Tetragonal Ca2PtN2 from first principles

This crystal was modelled from Ca2RhN2 (I4/mmm; itself a constructed crystal) by replacing Rh by Pt.

r2SCAN: meta-GGA DFT (our DFT code), gave the structure
PBEsol: plane-wave DFT (our DFT code), relaxed for itself

Computing times, on virtual CPUs of a shared AMD EPYC server
Method | k-points | One run
r2SCAN (our DFT code) | 11×11×11 | 40 s on 1 CPU
PBEsol (our DFT code) | 11×11×11 | 25 s on 1 CPU
r2SCAN+rVV10 (VASP) | 11×11×11 | not given
r2SCAN-L (VASP) | 11×11×11 | not given
HSE06 (our DFT code) | 9×9×9 | 32 s on 6 CPUs
One run is the wall time to compute the 5-atom cell from scratch, at fixed geometry with those k-points, plus any analysis of its bands, orbitals and charges, which differs between methods.

The plasma energy is the unscreened one, from the bands' slopes on the Fermi surface, which was sampled on a fine grid of its own, and not on the k-mesh. It is not the plasmon's energy, which is shifted by transitions between bands. Among metals that have been measured, Drude fits to optical data mostly come within 10% of such values for simple and noble metals. They are up to about 40% lower for transition metals and their compounds, and lower still for strongly correlated ones. The mean over directions is a root mean square, and can be far from the value in any one direction: here the values in the basal plane and along c differ by a factor of up to 1.9. Spin-orbit coupling can matter with Pt: in tests on metals with 5d elements, it lowered the plasma energy by 5% typically and 17% at most. The resistivity is only the part that phonons cause in a perfect, ordered crystal, by the Boltzmann equation with harmonic phonons and no thermal expansion. In tests, half of 74 compounds measured 1.1 to 2 times r2SCAN's value, or 1.2 to 2.1 times PBEsol's, in part from their defects. A quarter measured more, carbides often several times as much, and a few about a third less than was computed. Spin-orbit coupling is left out, and can matter with Pt: in tests with Ta, W, Re, Ir and Pt, leaving it out put the resistivity 4 to 36% low. The mean over directions is the inverse of the mean conductivity, and is near a polycrystal's value.

The crystal is tetragonal (I4/mmm). Its primitive cell in extended XYZ format, in Å:
5
Lattice="-3.584 0 0 0 3.584 0 1.792 -1.792 -6.2132" pbc="T T T"
N -1.792 1.792 -4.305
N 0 0 -1.908
Ca -1.792 1.792 -1.905
Ca 0 0 -4.308
Pt 0 0 0

Formation energy (eV/atom): r2SCAN gives −0.825, PBEsol gives −0.762
Volume per atom (Å³): r2SCAN gives 15.96, PBEsol gives 15.56
Resistivity from phonons at 300 K (mean over directions), in μΩ cm: r2SCAN gives 33.6, PBEsol gives 33.0
Drude plasma energy (mean over directions), in eV: r2SCAN gives 2.97, PBEsol gives 3.03

It has no band gap in r2SCAN, and the states at the Fermi level are mainly N p and Pt d. It has none in HSE06 either.

At 0 K, r2SCAN finds no imaginary vibration in a supercell of 320 atoms.